Relaxed structures from a DFT study of Be on Ga's site at the perfect screw dislocation in GaP (F-43m)

They can include metastable forms and reference structures, such as a clean host or a free molecule. Learned potentials proposed many of the starting structures, and made any amorphous part.

The defect in the dipole's cell (BeGa287P288, charge -1), relaxed in r2SCAN:
576
Lattice="20.4179 -18.8984 1.9269 19.8643 18.8984 -1.9277 0 0 15.4207" pbc="T T T"
Ga 28.95 9.826 -0.944
P 13.311 8.987 -0.709
P 26.714 9.075 -0.737
P 24.488 5.943 -0.563
Ga 13.307 6.63 -0.646
Ga 15.535 9.79 -0.565
Ga 22.235 9.864 -0.553
Ga 24.452 13.031 -0.576
P 17.796 5.89 -0.486
Ga 20.019 6.698 -0.478
P 20.009 9.058 -0.509
P 15.536 12.149 -0.521
P 22.225 12.226 -0.486
Ga 17.824 3.532 -0.351
Ga 17.753 12.961 -0.441
P 17.733 15.319 -0.291
Ga 19.941 16.14 -0.272
Ga 39.137 0.386 0.033
P 19.864 18.495 -0.017
Ga 32.469 0.284 0.119
Ga 5.56 0.46 0.101
P 24.712 -3.495 0.361
Ga 13.575 -2.843 0.365
Ga 26.944 -2.685 0.435
P 5.473 2.807 0.373
Ga 34.583 3.472 0.429
P 30.394 -0.696 0.48
P 32.368 2.646 0.588
Ga 7.697 3.559 0.609
Ga 11.35 -6.056 0.741
P 11.393 -3.736 0.661
P 7.7 5.928 0.711
P 29.243 -6.672 0.819
Ga 30.093 6.654 0.853
P 30.084 9.025 0.933
Ga 9.932 6.674 1.03
P 9.943 9.036 0.954
P 9.09 -6.708 1.07
P 27.856 5.908 1.126
Ga 31.488 -5.966 1.208
Ga 27.847 3.544 1.192
Ga 12.192 9.757 1.194
Ga 25.594 9.875 1.223
P 31.481 -3.626 1.314
P 12.235 2.681 1.293
P 14.438 5.858 1.327
P 25.592 12.244 1.304
Ga 16.664 6.658 1.421
Ga 23.366 6.724 1.374
P 16.658 9.018 1.379
P 23.361 9.087 1.356
Ga 18.881 9.826 1.422
Ga 14.419 12.92 1.407
P 4.554 -3.502 1.523
Ga 6.765 -2.664 1.454
P 10.299 -0.553 1.503
P 25.622 2.798 1.477
Ga 14.452 3.496 1.465
P 21.141 5.92 1.456
P 18.871 12.186 1.48
Ga 21.091 12.996 1.468
Ga 33.683 -2.825 1.59
P 18.947 2.743 1.609
Ga 21.163 3.56 1.583
P 21.059 15.354 1.628
Ga 12.438 0.355 1.842
Ga 25.711 0.453 1.812
P 16.82 -0.433 1.941
P 23.495 -0.367 1.887
Ga 2.191 0.422 1.933
Ga 19.026 0.389 1.883
P 33.654 -0.47 1.985
P 6.682 -0.325 2.009
Ga 35.842 0.353 2.007
P 19.22 -16.154 2.21
Ga 21.434 -15.336 2.222
P 21.35 -3.536 2.194
Ga 16.885 -2.79 2.183
Ga 23.57 -2.716 2.232
P 19.154 -6.71 2.346
Ga 21.378 -5.897 2.349
P 14.671 -3.606 2.312
P 35.742 2.709 2.308
Ga 4.359 3.589 2.312
P 21.416 -12.975 2.352
Ga 16.937 -12.248 2.399
Ga 23.639 -12.167 2.424
P 16.935 -9.883 2.445
Ga 19.16 -9.073 2.397
Ga 14.682 -5.967 2.441
P 14.713 -13.055 2.495
P 23.641 -9.803 2.45
P 25.877 -6.627 2.504
P 28.135 -3.462 2.508
Ga 10.195 -2.802 2.498
Ga 12.457 -9.12 2.65
Ga 25.867 -8.99 2.579
P 8.822 2.886 2.623
Ga 31.206 3.443 2.623
P 12.46 -6.761 2.665
Ga 28.121 -5.837 2.68
P 31.213 5.828 2.721
Ga 8.74 0.565 2.898
Ga 28.954 9.84 2.907
P 28.982 2.667 3.038
P 11.079 5.87 3.025
P 32.626 -6.801 3.129
Ga 7.965 -5.867 3.056
Ga 11.075 3.5 3.119
Ga 26.726 6.703 3.09
P 26.719 9.073 3.111
P 7.986 -3.488 3.221
Ga 30.352 -2.753 3.218
Ga 13.312 6.64 3.223
P 13.309 8.999 3.168
P 24.489 5.942 3.288
P 20.005 9.052 3.346
Ga 15.535 9.792 3.298
Ga 22.231 9.858 3.301
P 15.532 12.15 3.348
Ga 24.449 13.024 3.272
Ga 24.5 3.583 3.41
P 17.788 5.879 3.37
Ga 20.012 6.69 3.377
P 22.223 12.22 3.368
Ga 17.75 12.961 3.422
P 34.837 -3.624 3.484
Ga 3.405 -2.723 3.511
P 15.585 2.705 3.452
P 22.284 2.776 3.523
Ga 17.81 3.518 3.504
Ga 37.039 -2.798 3.59
Be 28.772 0.637 3.619
P 17.726 15.32 3.58
Ga 19.934 16.142 3.595
P 3.261 -0.377 3.843
P 20.156 -0.405 3.82
P 26.882 -0.305 3.781
Ga 15.627 0.358 3.81
Ga 22.354 0.419 3.773
P 13.38 -0.458 3.915
P 37.01 -0.441 3.864
Ga 5.442 0.429 3.923
Ga 39.194 0.388 3.883
P 19.86 18.497 3.873
Ga 32.576 0.346 3.97
P 22.563 -16.121 4.127
P 18.008 -3.581 4.122
Ga 20.221 -2.76 4.09
Ga 18.092 -15.375 4.171
P 24.713 -3.488 4.219
Ga 13.523 -2.809 4.219
P 5.485 2.801 4.23
P 18.072 -13.012 4.306
Ga 20.293 -12.202 4.289
P 20.287 -9.839 4.326
P 22.509 -6.666 4.302
Ga 18.031 -5.941 4.267
Ga 26.938 -2.655 4.302
P 30.411 -0.52 4.316
Ga 34.601 3.493 4.291
P 24.76 -12.95 4.357
Ga 15.81 -9.115 4.389
Ga 22.513 -9.029 4.362
P 15.81 -6.753 4.353
Ga 24.738 -5.853 4.388
Ga 13.581 -12.287 4.464
Ga 26.985 -12.159 4.527
P 13.587 -9.923 4.53
P 26.988 -9.802 4.531
P 11.277 -3.512 4.496
P 32.388 2.682 4.461
Ga 7.688 3.677 4.505
Ga 11.3 -5.909 4.588
P 7.684 6.007 4.58
P 29.237 -6.691 4.671
Ga 30.079 6.654 4.698
Ga 29.227 -9.05 4.753
P 30.08 9.026 4.781
P 9.943 9.053 4.811
P 9.082 -6.685 4.927
Ga 9.938 6.691 4.884
Ga 31.497 -6.035 5.019
Ga 27.85 3.522 5.019
P 27.848 5.897 4.978
P 31.533 -3.715 5.088
Ga 12.18 9.797 5.065
Ga 25.586 9.874 5.067
P 12.223 2.633 5.179
P 14.433 5.84 5.189
Ga 23.363 6.72 5.225
P 16.657 9.013 5.238
P 23.358 9.082 5.209
P 25.579 12.236 5.157
Ga 6.783 -2.699 5.283
P 25.612 2.794 5.335
Ga 14.445 3.471 5.334
P 21.139 5.917 5.308
Ga 16.66 6.65 5.279
Ga 18.882 9.824 5.278
P 18.875 12.185 5.338
Ga 14.404 12.931 5.27
Ga 21.096 12.998 5.323
P 4.56 -3.515 5.373
Ga 33.716 -2.848 5.417
Ga 21.16 3.557 5.434
Ga 8.71 0.525 5.518
P 18.944 2.741 5.459
P 21.068 15.359 5.483
Ga 25.645 0.439 5.62
P 16.819 -0.441 5.732
P 23.443 -0.373 5.736
Ga 19.017 0.385 5.7
P 33.773 -0.494 5.768
P 6.572 -0.372 5.799
Ga 2.196 0.422 5.83
Ga 35.924 0.357 5.828
Ga 12.348 0.32 5.911
Ga 16.877 -2.795 6.022
P 19.231 -16.155 6.064
Ga 21.441 -15.339 6.075
P 14.665 -3.614 6.134
P 21.34 -3.541 6.053
Ga 23.556 -2.72 6.086
P 21.42 -12.978 6.207
P 19.151 -6.71 6.206
Ga 21.374 -5.9 6.207
P 35.757 2.703 6.156
Ga 4.357 3.589 6.155
Ga 16.942 -12.24 6.256
Ga 23.641 -12.17 6.28
P 16.936 -9.878 6.306
P 23.635 -9.811 6.305
Ga 19.16 -9.072 6.254
Ga 14.68 -5.974 6.281
P 28.097 -3.518 6.35
P 14.719 -13.042 6.359
Ga 25.864 -9.018 6.43
P 25.857 -6.657 6.356
P 8.818 2.766 6.414
Ga 12.452 -9.121 6.47
P 12.452 -6.758 6.46
Ga 28.092 -5.876 6.529
Ga 31.181 3.487 6.49
Ga 10.194 -2.895 6.565
P 30.436 -0.589 6.587
P 31.207 5.863 6.575
Ga 28.948 9.831 6.759
Ga 7.946 -5.88 6.921
Ga 30.35 -2.912 6.913
P 10.287 -0.569 6.908
P 28.945 2.763 6.945
Ga 11.038 3.505 6.949
P 11.065 5.872 6.875
Ga 26.707 6.728 6.922
P 32.595 -6.747 7.012
P 13.304 9.002 7.018
P 26.709 9.086 6.955
P 7.947 -3.516 7.106
P 24.483 5.941 7.141
Ga 13.304 6.64 7.074
Ga 24.454 13.03 7.13
P 17.799 5.887 7.226
Ga 20.021 6.695 7.232
P 20.012 9.056 7.202
Ga 15.532 9.795 7.153
Ga 22.237 9.863 7.155
P 15.526 12.154 7.202
P 22.228 12.225 7.225
P 15.614 2.707 7.313
Ga 24.497 3.58 7.267
Ga 17.746 12.962 7.275
P 34.806 -3.614 7.357
Ga 3.417 -2.716 7.363
P 22.275 2.777 7.378
Ga 17.825 3.529 7.359
P 17.719 15.32 7.432
Ga 19.929 16.138 7.446
Ga 37.012 -2.794 7.455
P 26.676 -0.388 7.601
Ga 32.484 0.294 7.611
Ga 22.308 0.42 7.622
P 13.638 -0.486 7.75
P 3.344 -0.366 7.714
P 20.104 -0.403 7.675
Ga 15.79 0.365 7.659
P 19.847 18.492 7.716
P 36.95 -0.442 7.755
Ga 39.144 0.383 7.759
Ga 5.56 0.462 7.818
Ga 20.205 -2.758 7.943
Ga 28.807 0.537 7.863
P 22.56 -16.118 7.989
Ga 18.1 -15.373 8.026
P 17.99 -3.575 7.976
Ga 20.294 -12.205 8.143
Ga 18.021 -5.936 8.123
P 24.689 -3.516 8.07
Ga 13.575 -2.842 8.074
P 5.474 2.81 8.086
Ga 34.575 3.464 8.128
P 18.074 -13.014 8.159
P 24.762 -12.948 8.217
P 20.285 -9.845 8.181
Ga 15.804 -9.104 8.246
Ga 22.51 -9.038 8.218
P 15.798 -6.741 8.21
P 22.499 -6.679 8.158
Ga 24.725 -5.873 8.245
Ga 26.913 -2.704 8.161
Ga 13.576 -12.257 8.32
P 32.353 2.63 8.278
Ga 7.699 3.563 8.322
Ga 26.982 -12.141 8.413
P 13.572 -9.886 8.384
P 26.986 -9.787 8.401
Ga 11.35 -6.055 8.449
P 11.393 -3.735 8.37
P 7.702 5.934 8.424
P 29.223 -6.675 8.528
Ga 29.228 -9.038 8.615
Ga 30.082 6.683 8.559
P 30.085 9.048 8.642
Ga 9.934 6.683 8.742
P 9.94 9.05 8.667
P 9.09 -6.705 8.776
P 27.825 6.005 8.831
Ga 31.442 -5.9 8.887
Ga 27.83 3.672 8.865
Ga 12.172 9.819 8.902
Ga 25.593 9.881 8.925
P 31.412 -3.526 8.977
P 12.237 2.682 9.004
P 14.441 5.859 9.037
P 25.594 12.248 9.01
Ga 16.667 6.659 9.133
Ga 23.367 6.727 9.079
P 16.66 9.02 9.091
P 23.363 9.089 9.064
Ga 18.884 9.826 9.132
Ga 14.393 12.954 9.116
P 4.556 -3.503 9.233
Ga 6.767 -2.664 9.164
P 10.303 -0.552 9.213
P 25.624 2.796 9.182
Ga 14.454 3.497 9.177
P 21.143 5.92 9.166
P 18.872 12.185 9.191
Ga 21.092 12.994 9.178
Ga 33.649 -2.802 9.269
P 18.946 2.742 9.321
Ga 21.161 3.559 9.293
P 21.058 15.352 9.338
Ga 25.571 0.42 9.485
P 33.494 -0.463 9.616
P 23.387 -0.379 9.589
Ga 12.442 0.356 9.553
Ga 19.018 0.388 9.596
P 16.815 -0.435 9.652
P 6.686 -0.325 9.721
Ga 35.733 0.344 9.681
Ga 2.179 0.42 9.656
P 19.223 -16.157 9.924
Ga 21.436 -15.338 9.935
P 21.332 -3.547 9.903
Ga 16.885 -2.791 9.895
Ga 23.546 -2.724 9.938
P 14.671 -3.604 10.022
P 35.719 2.7 10.01
Ga 4.357 3.59 10.026
P 21.415 -12.977 10.065
Ga 16.934 -12.253 10.107
Ga 23.637 -12.17 10.136
Ga 19.156 -9.078 10.107
P 19.147 -6.716 10.057
Ga 21.369 -5.905 10.061
P 14.708 -13.06 10.2
P 16.931 -9.887 10.155
P 23.636 -9.807 10.162
P 25.863 -6.637 10.216
Ga 14.684 -5.964 10.152
P 28.112 -3.479 10.205
Ga 10.198 -2.801 10.208
Ga 25.862 -8.995 10.291
P 8.824 2.888 10.334
Ga 31.211 3.498 10.321
Ga 12.459 -9.11 10.36
P 12.462 -6.753 10.375
Ga 28.1 -5.841 10.392
Ga 28.918 0.554 10.369
P 31.224 5.87 10.419
Ga 8.744 0.566 10.608
Ga 28.956 9.852 10.62
P 28.957 2.88 10.73
P 11.08 5.875 10.734
P 32.581 -6.715 10.84
Ga 7.967 -5.865 10.765
Ga 11.077 3.504 10.829
Ga 26.708 6.753 10.804
P 26.713 9.108 10.827
P 7.989 -3.487 10.93
Ga 30.306 -2.68 10.913
Ga 13.309 6.654 10.923
P 13.303 9.019 10.86
P 24.486 5.953 10.998
Ga 15.531 9.806 11.002
Ga 22.235 9.857 11.011
P 15.522 12.167 11.047
Ga 24.453 13.019 10.984
Ga 24.5 3.591 11.097
P 17.792 5.878 11.081
Ga 20.016 6.689 11.088
P 20.01 9.051 11.056
P 22.226 12.218 11.077
Ga 17.743 12.969 11.126
P 34.782 -3.588 11.195
Ga 3.406 -2.728 11.221
P 15.589 2.703 11.162
P 22.284 2.78 11.235
Ga 17.813 3.517 11.217
Ga 36.995 -2.786 11.3
P 17.711 15.329 11.278
Ga 19.923 16.143 11.298
P 26.819 -0.299 11.378
P 20.138 -0.405 11.542
Ga 15.632 0.358 11.526
Ga 22.326 0.424 11.496
P 13.384 -0.457 11.627
P 3.263 -0.38 11.556
P 36.901 -0.433 11.572
Ga 5.442 0.428 11.634
Ga 39.119 0.383 11.594
P 19.838 18.498 11.565
Ga 32.378 0.278 11.68
P 22.56 -16.122 11.842
P 18.007 -3.58 11.835
Ga 20.219 -2.76 11.803
Ga 18.076 -15.385 11.878
P 24.701 -3.489 11.923
Ga 13.526 -2.807 11.931
P 30.229 -0.55 11.886
P 5.485 2.8 11.941
P 18.063 -13.02 12.014
Ga 20.287 -12.207 11.999
P 20.283 -9.843 12.037
P 22.505 -6.668 12.013
Ga 18.032 -5.94 11.979
Ga 26.917 -2.63 11.977
Ga 34.577 3.476 11.994
P 24.761 -12.948 12.07
Ga 15.815 -9.109 12.099
Ga 22.51 -9.031 12.073
P 15.812 -6.748 12.065
Ga 24.734 -5.851 12.101
P 32.364 2.654 12.139
Ga 13.592 -12.268 12.17
Ga 26.986 -12.154 12.24
P 13.594 -9.909 12.239
P 26.99 -9.795 12.243
P 11.28 -3.508 12.207
Ga 7.688 3.678 12.216
Ga 11.303 -5.904 12.299
P 7.685 6.008 12.291
P 29.235 -6.671 12.383
Ga 30.09 6.668 12.41
Ga 29.227 -9.032 12.467
P 30.086 9.037 12.493
P 9.944 9.058 12.52
P 9.084 -6.676 12.64
Ga 9.938 6.695 12.593
Ga 27.826 3.605 12.695
P 27.842 5.958 12.688
Ga 31.472 -5.936 12.762
Ga 12.182 9.803 12.764
Ga 25.587 9.876 12.794
P 31.462 -3.594 12.852
P 12.223 2.633 12.888
P 14.433 5.841 12.888
Ga 23.366 6.722 12.939
P 16.657 9.016 12.939
P 23.359 9.083 12.924
P 25.579 12.237 12.876
Ga 6.785 -2.7 12.992
P 25.617 2.82 13.032
Ga 14.445 3.472 13.04
P 21.142 5.919 13.023
Ga 16.66 6.653 12.985
Ga 18.882 9.826 12.984
P 18.875 12.188 13.039
Ga 14.405 12.944 12.977
Ga 21.097 12.998 13.029
P 4.563 -3.519 13.082
Ga 33.666 -2.808 13.149
Ga 21.164 3.559 13.146
Ga 8.713 0.524 13.226
P 18.949 2.742 13.174
P 21.068 15.36 13.184
Ga 25.67 0.465 13.27
P 23.467 -0.362 13.437
Ga 19.024 0.387 13.428
P 33.606 -0.464 13.534
P 6.576 -0.374 13.507
P 16.824 -0.439 13.453
Ga 2.182 0.421 13.531
Ga 12.349 0.32 13.622
Ga 35.799 0.347 13.561
Ga 16.88 -2.793 13.737
P 19.212 -16.158 13.774
Ga 21.428 -15.344 13.785
P 14.668 -3.611 13.846
P 21.347 -3.535 13.766
Ga 23.565 -2.71 13.794
P 21.416 -12.981 13.917
P 19.154 -6.709 13.918
Ga 21.378 -5.896 13.918
P 35.732 2.703 13.868
Ga 4.354 3.588 13.863
Ga 16.936 -12.246 13.966
Ga 23.639 -12.168 13.99
P 16.935 -9.881 14.016
P 23.638 -9.806 14.015
Ga 19.16 -9.072 13.966
Ga 14.683 -5.97 13.993
P 28.122 -3.471 14.047
P 14.712 -13.052 14.064
Ga 25.869 -9.004 14.141
P 25.873 -6.64 14.067
P 8.819 2.764 14.123
Ga 12.458 -9.114 14.181
P 12.455 -6.752 14.171
Ga 28.11 -5.836 14.242
Ga 31.252 3.482 14.163
Ga 10.195 -2.895 14.277
P 31.221 5.858 14.281
Ga 7.947 -5.88 14.636
P 10.287 -0.57 14.619
P 28.984 2.826 14.563
P 11.066 5.869 14.583
P 32.601 -6.743 14.711
Ga 11.037 3.504 14.658
Ga 26.719 6.713 14.662
P 7.948 -3.515 14.818
Ga 30.335 -2.752 14.754
Ga 28.869 0.533 14.837
P 15.613 2.709 15.021
Ga 24.5 3.584 14.969
P 34.805 -3.599 15.062
Ga 3.419 -2.718 15.068
P 22.285 2.777 15.092
Ga 37.011 -2.789 15.161
P 26.754 -0.35 15.27
Ga 22.361 0.421 15.347
P 3.344 -0.367 15.411
P 20.142 -0.396 15.396
P 36.941 -0.435 15.446
Ga 15.788 0.367 15.372
P 13.637 -0.485 15.462
P 22.555 -16.12 15.696
Ga 18.082 -15.379 15.736
P 17.998 -3.57 15.689
Ga 20.215 -2.752 15.657
Ga 18.026 -5.932 15.834
P 18.069 -13.016 15.87
P 24.761 -12.949 15.926
Ga 20.291 -12.205 15.852
P 20.288 -9.842 15.891
Ga 22.514 -9.031 15.928
P 15.801 -6.738 15.921
P 22.51 -6.669 15.868
Ga 13.585 -12.255 16.028
Ga 15.808 -9.102 15.956
Ga 24.74 -5.858 15.952
Ga 26.981 -12.141 16.122
P 13.577 -9.885 16.094
P 26.989 -9.786 16.11
Ga 29.23 -9.035 16.324
